Relaxed point defects in SnHg4Cd6Se12 (P-42m)

Each is one defect in a periodic cell, named by the atoms that it adds and removes. Nearby atoms may have rearranged, and its site needn't be the most stable one. Unless it was free, the lattice is the bulk crystal's, which may come from another functional.

Hg in place of one Se atom (Cd24Hg17Se47Sn4, charge -4), relaxed in r2SCAN+rVV10:
92
Lattice="12.1762 0 0 0 12.1762 0 0 0 17.7996" pbc="T T T"
Sn 6.089 6.093 0.025
Sn 12.104 6.067 0.38
Sn 6.074 12.118 0.43
Sn 0.084 0.137 0.536
Hg 2.654 2.634 0.959
Se 10.193 4.235 1.086
Se 1.841 7.929 1.142
Se 4.214 10.149 1.077
Se 7.989 1.905 1.154
Se 10.444 10.458 1.164
Se 7.658 7.658 1.255
Se 4.661 4.655 1.558
Hg 2.824 0.091 2.086
Hg 0.135 2.834 2.16
Hg 9.225 0.079 2.675
Hg 9.163 5.973 2.725
Hg 0.06 9.245 2.674
Hg 5.976 9.182 2.718
Hg 6.311 2.85 2.907
Hg 2.87 6.303 2.907
Se 4.53 1.412 4.214
Se 1.44 4.525 4.234
Se 10.697 7.594 4.243
Se 7.601 10.693 4.244
Se 1.603 10.773 4.243
Se 10.793 1.578 4.258
Se 7.649 4.585 4.479
Se 4.601 7.639 4.47
Cd 3.08 3.051 5.662
Cd 9.131 9.123 5.693
Cd 6.079 0.027 5.789
Cd 9.241 2.984 5.803
Cd 0.032 6.078 5.789
Cd 3.003 9.226 5.801
Cd 0.009 12.156 5.786
Cd 6.082 6.073 5.941
Se 1.557 1.543 7.318
Se 10.635 10.631 7.325
Se 7.643 1.506 7.357
Se 4.518 4.512 7.389
Se 10.692 4.57 7.38
Se 1.513 7.643 7.357
Se 7.658 7.654 7.379
Se 4.576 10.683 7.38
Cd 3.025 0.019 8.881
Cd 0.029 3.016 8.875
Cd 6.097 3.009 8.876
Cd 3.011 6.092 8.872
Cd 9.152 6.081 8.882
Cd 6.084 9.14 8.886
Cd 12.151 9.136 8.888
Cd 9.134 12.143 8.888
Se 4.573 1.502 10.431
Se 10.66 1.506 10.412
Se 1.502 4.573 10.428
Se 7.606 4.561 10.406
Se 4.556 7.603 10.409
Se 10.654 7.599 10.439
Se 7.596 10.65 10.44
Se 1.507 10.66 10.419
Cd 3.021 3.022 11.944
Cd 9.113 3.018 11.961
Cd 6.083 6.083 11.961
Cd 12.166 6.079 12.009
Cd 3.014 9.108 11.968
Cd 9.101 9.1 11.98
Cd 6.074 12.161 12.011
Cd 12.16 12.163 12.002
Se 4.542 4.549 13.437
Se 1.518 1.521 13.48
Se 7.621 1.493 13.492
Se 10.646 4.522 13.488
Se 1.475 7.635 13.505
Se 7.582 7.592 13.498
Se 4.513 10.647 13.493
Se 10.617 10.629 13.465
Hg 2.988 6.041 15.046
Hg 6.021 2.994 15.054
Hg 12.114 2.954 15.15
Hg 9.177 6.097 15.097
Hg 6.089 9.19 15.111
Hg 12.112 9.176 15.182
Hg 2.956 12.122 15.158
Hg 9.139 12.128 15.17
Se 4.509 1.53 16.644
Se 1.523 4.512 16.639
Se 7.624 4.477 16.571
Se 4.467 7.63 16.578
Se 10.578 1.518 16.665
Se 10.58 7.634 16.67
Se 1.476 10.631 16.68
Se 7.628 10.59 16.677

Hg in place of one Se atom (Cd24Hg17Se47Sn4, charge +1, atomic moments summing to 0.7 μB), relaxed in r2SCAN+rVV10:
92
Lattice="12.1762 0 0 0 12.1762 0 0 0 17.7996" pbc="T T T"
Sn 0.1 0.088 0.101
Se 10.574 4.436 1.149
Se 7.67 7.671 1.144
Se 4.434 10.575 1.148
Se 10.566 10.565 1.076
Se 7.673 1.585 1.153
Hg 2.116 2.146 1.158
Se 4.463 4.47 1.205
Se 1.582 7.673 1.154
Hg 6.178 3.106 2.708
Hg 9.123 6.107 2.721
Hg 3.099 6.183 2.718
Hg 6.11 9.13 2.722
Hg 12.088 9.118 2.659
Hg 9.121 12.094 2.658
Hg 12.07 3.394 3.006
Hg 3.391 12.05 3.018
Se 10.687 1.496 4.212
Se 1.494 10.676 4.22
Se 7.656 4.569 4.329
Se 10.659 7.604 4.304
Se 4.577 7.656 4.33
Se 7.609 10.662 4.303
Se 4.646 1.643 4.395
Se 1.646 4.651 4.407
Cd 0.01 0.01 5.81
Cd 9.186 2.991 5.804
Cd 6.092 6.087 5.826
Cd 9.122 9.121 5.827
Cd 2.997 9.177 5.81
Cd 12.17 6.123 5.883
Cd 6.123 12.174 5.878
Cd 3.023 3.017 5.967
Se 10.656 10.66 7.33
Se 1.488 1.486 7.415
Se 7.648 1.531 7.372
Se 4.585 4.583 7.389
Se 10.652 4.552 7.355
Se 1.527 7.648 7.377
Se 7.606 7.608 7.364
Se 4.552 10.657 7.353
Cd 6.109 3.043 8.901
Cd 12.148 3.046 8.928
Cd 3.044 6.108 8.901
Cd 9.125 6.075 8.889
Cd 6.074 9.128 8.888
Cd 12.155 9.153 8.902
Cd 3.048 12.148 8.932
Cd 9.147 12.157 8.901
Se 4.581 1.517 10.425
Se 1.516 4.578 10.421
Se 7.611 4.567 10.443
Se 4.566 7.614 10.441
Se 10.648 7.602 10.419
Se 7.596 10.652 10.419
Se 10.641 1.508 10.452
Se 1.506 10.644 10.454
Cd 3.033 3.034 11.924
Cd 9.106 9.111 11.934
Cd 9.104 3.023 11.972
Cd 6.085 6.088 11.966
Cd 12.168 6.09 11.96
Cd 3.023 9.108 11.971
Cd 6.09 12.171 11.969
Cd 12.169 12.173 11.984
Se 1.531 1.526 13.479
Se 7.612 1.491 13.523
Se 4.549 4.547 13.477
Se 10.643 4.554 13.474
Se 1.499 7.599 13.515
Se 7.605 7.604 13.504
Se 4.555 10.642 13.477
Se 10.626 10.626 13.475
Hg 12.105 2.974 15.021
Hg 6.094 3.055 15.02
Hg 3.063 6.089 15.025
Hg 9.125 6.06 15.037
Hg 6.062 9.123 15.037
Hg 2.976 12.103 15.032
Hg 12.14 9.149 15.064
Hg 9.164 12.136 15.082
Se 4.409 1.606 16.615
Se 10.556 1.589 16.644
Se 1.599 4.413 16.611
Se 7.68 4.458 16.642
Se 10.566 7.65 16.639
Se 4.45 7.689 16.643
Se 1.589 10.542 16.637
Se 7.645 10.57 16.643
Sn 6.044 0.019 17.771
Sn 0.013 6.049 17.77
Sn 6.061 6.069 17.763

Hg in place of one Se atom (Cd24Hg17Se47Sn4, charge -1, atomic moments summing to 0.6 μB), loosely relaxed in r2SCAN+rVV10:
92
Lattice="12.1762 0 0 0 12.1762 0 0 0 17.7996" pbc="T T T"
Sn 0.021 6.045 0.025
Sn 11.957 0.332 0.355
Se 10.343 10.539 1.069
Se 4.464 10.561 1.137
Hg 2.811 2.111 1.173
Se 10.634 4.477 1.239
Se 1.618 7.692 1.158
Se 7.751 7.718 1.155
Se 7.669 1.519 1.255
Se 4.561 4.638 1.319
Hg 0.164 2.522 2.278
Hg 12.075 9.244 2.518
Hg 6.067 9.064 2.678
Hg 6.156 3.065 2.779
Hg 9.222 6.13 2.756
Hg 2.859 6.098 2.907
Hg 9.11 12.019 2.881
Hg 3.342 12.164 2.934
Se 1.367 4.369 4.181
Se 1.495 10.718 4.179
Se 10.639 1.53 4.254
Se 7.67 4.613 4.339
Se 4.523 7.628 4.323
Se 10.738 7.687 4.294
Se 7.516 10.553 4.387
Se 4.693 1.615 4.508
Cd 0.043 6.035 5.729
Cd 12.14 0.017 5.78
Cd 9.176 3.038 5.826
Cd 2.96 3.12 5.839
Cd 6.074 6.099 5.815
Cd 9.152 9.089 5.843
Cd 2.978 9.201 5.771
Cd 6.149 12.151 5.962
Se 1.516 7.606 7.306
Se 1.494 1.51 7.362
Se 7.676 1.538 7.426
Se 4.547 4.59 7.371
Se 10.683 4.589 7.356
Se 7.601 7.598 7.384
Se 4.522 10.635 7.384
Se 10.661 10.654 7.359
Cd 6.073 3.049 8.878
Cd 0 3.054 8.901
Cd 3.033 6.127 8.888
Cd 9.139 6.074 8.892
Cd 0.002 9.109 8.867
Cd 6.07 9.121 8.897
Cd 9.163 12.15 8.941
Cd 3 12.165 8.903
Se 4.538 1.525 10.407
Se 1.502 4.614 10.436
Se 7.59 4.574 10.425
Se 10.653 7.608 10.426
Se 1.493 10.632 10.441
Se 7.579 10.651 10.445
Se 10.674 1.523 10.451
Se 4.55 7.62 10.458
Cd 9.111 3.04 11.944
Cd 3.016 3.053 11.928
Cd 9.103 9.106 11.947
Cd 6.029 0 11.961
Cd 0.002 6.136 12.01
Cd 6.086 6.096 11.971
Cd 2.989 9.099 11.986
Cd 12.17 12.166 11.995
Se 7.606 1.488 13.44
Se 1.529 1.531 13.484
Se 10.656 4.549 13.461
Se 4.547 4.561 13.469
Se 7.614 7.591 13.512
Se 10.679 10.572 13.472
Se 4.491 10.664 13.486
Se 1.472 7.66 13.586
Hg 6.196 3.121 14.979
Hg 3.038 6.082 15.041
Hg 6.038 9.136 15.001
Hg 9.203 12.124 14.997
Hg 12.094 2.932 15.074
Hg 9.184 6.067 15.06
Hg 2.895 12.052 15.098
Hg 0.074 9.287 15.257
Se 4.546 1.57 16.489
Se 10.332 1.703 16.561
Se 1.6 4.41 16.622
Se 4.466 7.699 16.62
Se 10.613 7.662 16.635
Se 7.662 10.558 16.558
Se 7.716 4.487 16.662
Se 1.44 10.82 16.865
Sn 6.126 6.143 17.781
Sn 6.096 12.16 17.771

Hg in place of one Se atom (Cd24Hg17Se47Sn4, charge -3, atomic moments summing to 0.6 μB), relaxed in r2SCAN+rVV10:
92
Lattice="12.1762 0 0 0 12.1762 0 0 0 17.7996" pbc="T T T"
Sn 6.082 6.08 0.033
Sn 12.172 0.116 0.44
Sn 12.161 6.051 0.395
Sn 6.056 12.159 0.39
Hg 2.573 2.535 0.878
Se 7.979 1.875 1.144
Se 10.274 4.163 1.103
Se 1.868 7.972 1.14
Se 4.138 10.265 1.103
Se 10.398 10.416 1.116
Se 7.651 7.65 1.258
Se 4.621 4.618 1.513
Hg 2.993 0.195 2.365
Hg 0.155 2.892 2.361
Hg 9.199 0.024 2.647
Hg 0.031 9.238 2.627
Hg 9.186 5.945 2.688
Hg 5.929 9.18 2.674
Hg 6.325 2.908 2.862
Hg 2.907 6.318 2.864
Se 10.768 1.535 4.244
Se 10.695 7.596 4.214
Se 7.581 10.67 4.221
Se 1.559 10.804 4.209
Se 4.591 1.494 4.294
Se 1.481 4.556 4.252
Se 7.658 4.603 4.459
Se 4.597 7.653 4.459
Cd 3.065 3.075 5.738
Cd 9.125 9.117 5.679
Cd 9.242 2.997 5.786
Cd 0.005 6.093 5.788
Cd 2.99 9.255 5.764
Cd -0.001 12.164 5.816
Cd 6.109 12.164 5.812
Cd 6.093 6.094 5.929
Se 1.546 1.541 7.339
Se 7.656 1.512 7.344
Se 1.514 7.659 7.325
Se 10.625 10.622 7.318
Se 4.541 4.542 7.4
Se 10.69 4.568 7.372
Se 7.661 7.66 7.379
Se 4.557 10.682 7.374
Cd 3.02 0.01 8.901
Cd 0.018 3.026 8.894
Cd 6.11 3.01 8.873
Cd 3.012 6.12 8.864
Cd 9.15 6.082 8.883
Cd 6.079 9.147 8.881
Cd 12.148 9.127 8.88
Cd 9.135 12.145 8.887
Se 4.577 1.508 10.423
Se 10.654 1.505 10.419
Se 1.509 4.59 10.419
Se 7.613 4.559 10.411
Se 4.558 7.613 10.414
Se 10.656 7.596 10.441
Se 1.503 10.641 10.426
Se 7.592 10.655 10.439
Cd 3.031 3.04 11.929
Cd 9.115 3.021 11.972
Cd 6.093 6.093 11.955
Cd 12.166 6.077 12.01
Cd 3.013 9.099 11.984
Cd 9.1 9.104 11.973
Cd 6.065 12.163 12.007
Cd 12.16 12.16 11.995
Se 4.555 4.553 13.443
Se 1.532 1.521 13.459
Se 7.614 1.487 13.498
Se 10.654 4.519 13.498
Se 1.497 7.599 13.53
Se 7.592 7.59 13.508
Se 4.514 10.644 13.5
Se 10.63 10.615 13.47
Hg 6.047 3.008 15.045
Hg 12.12 2.918 15.122
Hg 3.019 6.016 15.074
Hg 9.182 6.091 15.103
Hg 6.089 9.175 15.103
Hg 2.939 12.111 15.138
Hg 9.123 12.084 15.146
Hg 12.117 9.136 15.17
Se 10.519 1.535 16.624
Se 4.48 1.551 16.628
Se 7.638 4.473 16.6
Se 4.468 7.636 16.607
Se 1.548 4.442 16.661
Se 10.609 7.595 16.69
Se 1.463 10.628 16.672
Se 7.599 10.593 16.689

Hg in place of one Sn atom (Cd24Hg17Se48Sn3, charge -2), relaxed in r2SCAN+rVV10:
92
Lattice="12.1762 0 0 0 12.1762 0 0 0 17.7996" pbc="T T T"
Hg 12.169 0.01 0
Se 1.738 1.744 1.095
Se 10.435 10.44 1.096
Se 7.677 1.569 1.222
Se 4.486 4.486 1.168
Se 10.597 4.502 1.223
Se 1.574 7.671 1.223
Se 7.687 7.689 1.169
Se 4.497 10.605 1.223
Hg 2.94 0.112 2.669
Hg 0.094 2.937 2.665
Hg 6.058 3.015 2.743
Hg 6.118 9.165 2.745
Hg 12.081 9.247 2.661
Hg 9.234 12.068 2.676
Hg 3.01 6.048 2.751
Hg 9.163 6.129 2.752
Se 10.638 1.534 4.282
Se 7.618 4.56 4.299
Se 4.561 7.613 4.298
Se 10.676 7.624 4.349
Se 1.541 10.643 4.279
Se 4.563 1.509 4.352
Se 1.504 4.55 4.353
Se 7.617 10.665 4.356
Cd 0.002 0 5.765
Cd 9.136 3.041 5.819
Cd 3.056 3.052 5.841
Cd 0 6.088 5.85
Cd 6.089 6.088 5.795
Cd 3.043 9.135 5.815
Cd 9.126 9.12 5.841
Cd 6.089 0 5.855
Se 1.51 1.51 7.352
Se 7.623 1.527 7.387
Se 4.581 4.58 7.371
Se 10.65 4.554 7.386
Se 1.526 7.623 7.383
Se 7.598 7.595 7.372
Se 4.553 10.65 7.386
Se 10.666 10.668 7.35
Cd 3.021 0.001 8.899
Cd 9.157 -0.001 8.9
Cd 0.001 3.021 8.899
Cd 6.089 3.05 8.9
Cd 3.048 6.09 8.896
Cd 9.127 6.085 8.9
Cd 6.088 9.127 8.897
Cd 12.175 9.156 8.896
Se 4.551 1.531 10.419
Se 1.529 4.554 10.417
Se 7.598 4.578 10.437
Se 4.579 7.597 10.432
Se 10.644 7.627 10.417
Se 7.623 10.648 10.418
Se 1.505 10.67 10.449
Se 10.667 1.51 10.452
Cd 6.09 0.006 11.938
Cd 12.173 6.09 11.934
Cd 3.049 9.127 11.95
Cd 12.174 0.001 12.033
Cd 3.044 3.048 11.984
Cd 9.123 3.05 11.961
Cd 6.087 6.089 12.001
Cd 9.129 9.135 11.985
Se 10.681 4.552 13.447
Se 1.505 7.617 13.443
Se 4.555 10.676 13.441
Se 1.537 1.536 13.524
Se 7.632 1.489 13.452
Se 4.57 4.558 13.511
Se 7.614 7.611 13.51
Se 10.649 10.63 13.525
Hg 6.127 2.991 15.042
Hg 9.17 6.045 15.04
Hg 3.009 6.116 15.041
Hg 6.051 9.17 15.039
Hg 9.257 0.085 15.131
Hg 12.073 2.928 15.128
Hg 0.115 9.222 15.129
Hg 2.934 12.062 15.119
Se 4.49 1.58 16.582
Se 1.579 4.496 16.583
Se 7.697 4.474 16.628
Se 4.469 7.704 16.626
Se 10.588 7.681 16.583
Se 7.678 10.589 16.585
Se 10.415 1.756 16.703
Se 1.74 10.434 16.707
Sn 6.086 0 17.791
Sn 6.084 6.09 17.78
Sn 12.172 6.089 17.794

Hg in place of one Sn atom (Cd24Hg17Se48Sn3, charge -1, atomic moments summing to 0.7 μB), relaxed in r2SCAN+rVV10:
92
Lattice="12.1762 0 0 0 12.1762 0 0 0 17.7996" pbc="T T T"
Sn 6.086 0.001 -0.002
Sn 12.173 6.089 0
Se 1.676 1.682 1.115
Se 10.496 10.499 1.114
Se 7.685 1.574 1.214
Se 4.481 4.483 1.175
Se 10.597 4.492 1.214
Se 1.574 7.682 1.217
Se 7.691 7.694 1.176
Se 4.49 10.604 1.216
Hg 2.981 0.12 2.691
Hg 0.106 2.982 2.689
Hg 6.069 3.022 2.741
Hg 3.015 6.066 2.747
Hg 9.157 6.113 2.745
Hg 6.104 9.159 2.744
Hg 12.064 9.2 2.688
Hg 9.191 12.061 2.692
Se 10.649 1.524 4.257
Se 7.62 4.558 4.299
Se 4.56 7.614 4.3
Se 1.53 10.65 4.255
Se 4.575 1.515 4.355
Se 1.513 4.565 4.356
Se 10.666 7.607 4.354
Se 7.606 10.658 4.357
Cd 0.001 -0.001 5.771
Cd 3.052 3.048 5.848
Cd 9.146 3.029 5.808
Cd 6.091 6.087 5.802
Cd 3.032 9.145 5.806
Cd 9.128 9.123 5.849
Cd 6.09 -0.001 5.874
Cd 0 6.086 5.873
Se 1.508 1.507 7.352
Se 7.629 1.53 7.385
Se 10.646 4.546 7.384
Se 4.58 4.577 7.369
Se 1.531 7.628 7.382
Se 7.6 7.595 7.37
Se 4.548 10.645 7.383
Se 10.669 10.669 7.352
Cd 9.156 0 8.903
Cd -0.001 3.019 8.903
Cd 6.09 3.049 8.9
Cd 3.05 6.09 8.897
Cd 9.127 6.084 8.901
Cd 6.087 9.126 8.897
Cd 0 9.155 8.9
Cd 3.02 12.175 8.902
Se 4.551 1.531 10.421
Se 1.531 4.553 10.42
Se 7.6 4.575 10.44
Se 4.577 7.599 10.437
Se 10.645 7.624 10.42
Se 7.623 10.645 10.42
Se 10.665 1.511 10.458
Se 1.508 10.667 10.456
Cd 6.089 0.002 11.931
Cd -0.001 6.089 11.931
Cd 12.174 0.001 12.029
Cd 3.043 3.045 11.983
Cd 9.124 3.051 11.965
Cd 6.087 6.088 11.992
Cd 3.05 9.126 11.954
Cd 9.131 9.133 11.984
Se 1.535 1.534 13.53
Se 7.621 1.494 13.46
Se 4.569 4.559 13.514
Se 10.678 4.559 13.458
Se 1.507 7.612 13.455
Se 7.613 7.609 13.514
Se 10.646 10.636 13.53
Se 4.562 10.672 13.455
Hg 6.128 3.007 15.038
Hg 9.163 6.049 15.039
Hg 3.018 6.117 15.037
Hg 6.053 9.159 15.036
Hg 9.223 0.074 15.119
Hg 12.094 2.958 15.118
Hg 0.093 9.205 15.116
Hg 2.962 12.086 15.113
Se 4.486 1.592 16.601
Se 1.591 4.49 16.604
Se 7.7 4.474 16.64
Se 4.469 7.705 16.638
Se 10.582 7.688 16.602
Se 7.684 10.582 16.603
Se 10.412 1.762 16.683
Se 1.749 10.428 16.688
Hg 12.169 0.009 17.587
Sn 6.084 6.09 17.785

Cd in place of one Se atom (Cd25Hg16Se47Sn4, charge +2), relaxed in r2SCAN+rVV10:
92
Lattice="12.1762 0 0 0 12.1762 0 0 0 17.7996" pbc="T T T"
Cd 2.629 2.63 0.022
Sn 12.143 6.067 0.028
Sn 6.065 12.151 0.032
Sn 0.444 0.448 0.153
Se 7.688 1.587 1.139
Se 7.579 7.582 1.143
Se 1.579 7.687 1.137
Se 10.861 10.869 1.054
Se 10.552 4.421 1.172
Se 4.418 10.556 1.17
Se 4.399 4.406 1.346
Hg 12.069 9.179 2.625
Hg 9.181 12.083 2.633
Hg 9.095 6.113 2.744
Hg 6.113 9.104 2.743
Hg 6.224 2.987 2.789
Hg 2.979 6.232 2.794
Hg 11.863 3.448 3.182
Hg 3.437 11.867 3.18
Se 10.61 1.485 4.325
Se 7.633 4.562 4.345
Se 4.561 7.64 4.344
Se 10.663 7.63 4.254
Se 1.477 10.611 4.318
Se 7.631 10.667 4.255
Se 4.607 1.605 4.411
Se 1.601 4.613 4.415
Cd 6.073 6.078 5.85
Cd 9.113 9.114 5.809
Cd 0.009 0.009 5.863
Cd 9.119 3.013 5.896
Cd 12.156 6.16 5.878
Cd 3.008 9.123 5.893
Cd 6.155 12.16 5.873
Cd 2.997 2.999 5.99
Se 10.633 10.641 7.332
Se 7.615 1.506 7.423
Se 4.559 4.568 7.389
Se 10.642 4.589 7.357
Se 1.5 7.625 7.424
Se 7.6 7.608 7.352
Se 4.58 10.651 7.354
Se 1.481 1.486 7.453
Cd 6.065 3.034 8.916
Cd 12.12 3.066 8.922
Cd 3.028 6.075 8.919
Cd 9.111 6.091 8.903
Cd 6.083 9.122 8.899
Cd 12.12 9.151 8.921
Cd 3.059 12.126 8.925
Cd 9.141 12.127 8.921
Se 4.573 1.487 10.446
Se 10.639 1.5 10.441
Se 1.482 4.577 10.444
Se 7.591 4.556 10.426
Se 4.553 7.601 10.426
Se 10.619 7.609 10.444
Se 1.494 10.644 10.443
Se 7.6 10.627 10.444
Cd 2.984 2.99 11.887
Cd 9.055 2.976 11.935
Cd 6.083 6.09 11.935
Cd 2.974 9.066 11.937
Cd 12.148 6.102 11.972
Cd 9.078 9.086 11.985
Cd 6.097 12.156 11.978
Cd 12.148 12.155 11.971
Se 4.525 4.524 13.423
Se 10.54 4.588 13.427
Se 4.587 10.545 13.433
Se 7.677 1.401 13.547
Se 1.513 1.506 13.484
Se 7.571 7.573 13.539
Se 1.408 7.668 13.541
Se 10.618 10.62 13.495
Hg 6.258 3.173 14.833
Hg 3.174 6.248 14.841
Hg 11.907 2.888 14.857
Hg 2.888 11.902 14.875
Hg 9.129 6.093 15.092
Hg 6.094 9.132 15.094
Hg 12.096 9.236 15.192
Hg 9.249 12.09 15.208
Se 4.553 1.46 16.352
Se 1.454 4.552 16.352
Se 10.613 1.607 16.703
Se 7.66 4.431 16.667
Se 4.424 7.668 16.667
Se 10.52 7.682 16.716
Se 7.678 10.524 16.721
Se 1.593 10.609 16.709
Sn 5.973 5.982 17.76

Cd in place of one Se atom (Cd25Hg16Se47Sn4, charge +4), loosely relaxed in r2SCAN+rVV10:
92
Lattice="12.1762 0 0 0 12.1762 0 0 0 17.7996" pbc="T T T"
Sn 12.165 6.059 0.038
Sn 6.16 6.166 0.012
Sn 6.055 12.171 0.04
Se 7.688 1.635 1.099
Se 10.535 4.441 1.146
Se 1.629 7.691 1.099
Se 7.759 7.767 1.143
Se 4.433 10.541 1.143
Se 10.367 10.372 1.321
Se 4.697 4.695 1.577
Hg 8.988 0.034 2.77
Hg 9.074 6.127 2.759
Hg 0.03 8.997 2.771
Hg 6.115 9.079 2.76
Hg 6.327 2.869 2.949
Hg 2.868 6.321 2.939
Hg 11.812 3.459 3.162
Hg 3.456 11.824 3.157
Se 10.616 1.47 4.309
Se 10.646 7.573 4.331
Se 1.469 10.625 4.305
Se 7.569 10.647 4.332
Se 4.578 1.574 4.411
Se 1.568 4.581 4.407
Se 7.677 4.578 4.383
Se 4.571 7.676 4.381
Cd 9.127 9.129 5.847
Cd 9.155 3.004 5.927
Cd 6.086 6.09 5.874
Cd 12.161 6.108 5.938
Cd 3.001 9.158 5.922
Cd 6.105 12.161 5.938
Cd 12.161 12.164 5.879
Cd 3.023 3.028 5.997
Se 1.486 1.488 7.405
Se 7.606 1.519 7.421
Se 4.571 4.581 7.397
Se 10.649 4.563 7.414
Se 1.512 7.616 7.421
Se 7.613 7.616 7.368
Se 10.633 10.643 7.372
Se 4.556 10.652 7.413
Cd 6.077 3.046 8.925
Cd 12.156 3.028 8.927
Cd 3.035 6.086 8.927
Cd 9.12 6.11 8.916
Cd 6.104 9.123 8.914
Cd 12.127 9.115 8.92
Cd 9.102 12.133 8.922
Cd 3.024 12.159 8.93
Se 4.558 1.506 10.437
Se 10.635 1.49 10.427
Se 1.503 4.557 10.438
Se 7.593 4.582 10.43
Se 4.577 7.597 10.43
Se 1.487 10.638 10.43
Se 10.635 7.604 10.484
Se 7.597 10.636 10.485
Cd 3.055 3.056 11.894
Cd 9.159 3.08 11.877
Cd 6.107 6.111 11.945
Cd 3.078 9.163 11.881
Cd 12.117 12.122 11.918
Cd 12.161 6.055 11.953
Cd 9.146 9.15 11.993
Cd 6.05 12.164 11.958
Se 1.507 1.503 13.409
Se 7.622 1.553 13.422
Se 1.563 7.609 13.419
Se 4.561 4.558 13.461
Se 10.624 4.552 13.507
Se 7.615 7.609 13.517
Se 4.556 10.619 13.512
Se 10.664 10.654 13.59
Hg 11.897 2.698 14.838
Hg 2.699 11.892 14.843
Hg 6.248 3.201 14.916
Hg 3.2 6.234 14.925
Hg 12.097 8.876 14.948
Hg 9.092 6.062 15.035
Hg 6.071 9.086 15.036
Hg 8.899 12.092 14.957
Se 4.529 1.405 16.287
Se 1.402 4.527 16.295
Se 10.506 1.561 16.749
Se 7.696 4.468 16.7
Se 10.545 7.633 16.667
Se 4.462 7.699 16.697
Se 1.549 10.505 16.747
Se 7.629 10.551 16.668
Sn 11.598 11.609 17.371
Cd 3.441 3.439 17.498

Cd in place of one Se atom (Cd25Hg16Se47Sn4, charge -2), relaxed in r2SCAN+rVV10:
92
Lattice="12.1762 0 0 0 12.1762 0 0 0 17.7996" pbc="T T T"
Sn 6.062 6.058 0.034
Sn 12.172 6.013 0.115
Sn 6.046 12.15 0.075
Sn 12.044 0.175 0.429
Cd 2.927 2.846 0.54
Se 10.332 10.41 1.1
Se 7.665 1.564 1.235
Se 1.585 7.688 1.2
Se 7.654 7.669 1.171
Se 4.399 10.686 1.281
Se 10.73 4.393 1.367
Se 4.635 4.647 1.635
Hg 2.821 0.624 2.244
Hg 0.559 2.601 2.223
Hg 9.193 6.104 2.684
Hg 6.039 9.162 2.682
Hg 12.102 9.317 2.71
Hg 9.2 12.071 2.818
Hg 6.219 2.807 3.061
Hg 2.745 6.228 3.057
Se 10.769 1.594 4.125
Se 1.629 10.844 4.066
Se 10.705 7.632 4.31
Se 4.507 1.433 4.443
Se 1.413 4.43 4.361
Se 7.699 4.587 4.362
Se 4.555 7.669 4.365
Se 7.572 10.622 4.361
Cd 2.977 9.292 5.725
Cd 0.001 12.173 5.678
Cd 9.264 2.991 5.767
Cd 0.016 6.082 5.833
Cd 6.092 6.089 5.811
Cd 9.159 9.119 5.813
Cd 3.084 3.105 5.879
Cd 6.111 12.167 5.911
Se 1.495 1.5 7.329
Se 1.541 7.681 7.314
Se 10.689 10.684 7.323
Se 7.688 1.538 7.366
Se 4.598 4.608 7.424
Se 10.672 4.556 7.384
Se 7.618 7.612 7.367
Se 4.533 10.648 7.397
Cd 0.003 3.002 8.885
Cd 6.12 3.022 8.878
Cd 3.017 6.144 8.868
Cd 9.124 6.066 8.877
Cd 6.068 9.11 8.879
Cd 12.159 9.13 8.868
Cd 9.152 12.147 8.896
Cd 2.979 12.168 8.885
Se 4.547 1.51 10.394
Se 10.652 1.505 10.446
Se 1.502 4.589 10.399
Se 7.611 4.557 10.44
Se 4.552 7.612 10.449
Se 10.639 7.602 10.418
Se 1.495 10.63 10.448
Se 7.589 10.639 10.423
Cd 3.025 3.049 11.899
Cd 6.036 12.156 11.944
Cd 9.111 3.017 11.975
Cd 6.093 6.091 11.954
Cd 12.149 6.077 11.966
Cd 2.992 9.088 11.988
Cd 9.084 9.09 11.957
Cd 12.14 12.138 11.986
Se 1.526 1.518 13.455
Se 7.597 1.455 13.462
Se 4.557 4.538 13.452
Se 10.654 4.525 13.495
Se 1.456 7.6 13.53
Se 7.588 7.583 13.536
Se 4.504 10.646 13.494
Se 10.634 10.576 13.484
Hg 11.991 2.76 15.047
Hg 6.185 3.097 14.981
Hg 3.104 6.13 14.995
Hg 9.12 6.018 15.084
Hg 6.002 9.109 15.071
Hg 2.803 11.982 15.067
Hg 9.168 12.1 15.083
Hg -0.001 9.178 15.199
Se 4.492 1.54 16.471
Se 1.549 4.425 16.524
Se 7.602 10.556 16.62
Se 10.34 1.628 16.66
Se 7.681 4.425 16.712
Se 10.588 7.577 16.653
Se 4.421 7.665 16.695
Se 1.447 10.641 16.788
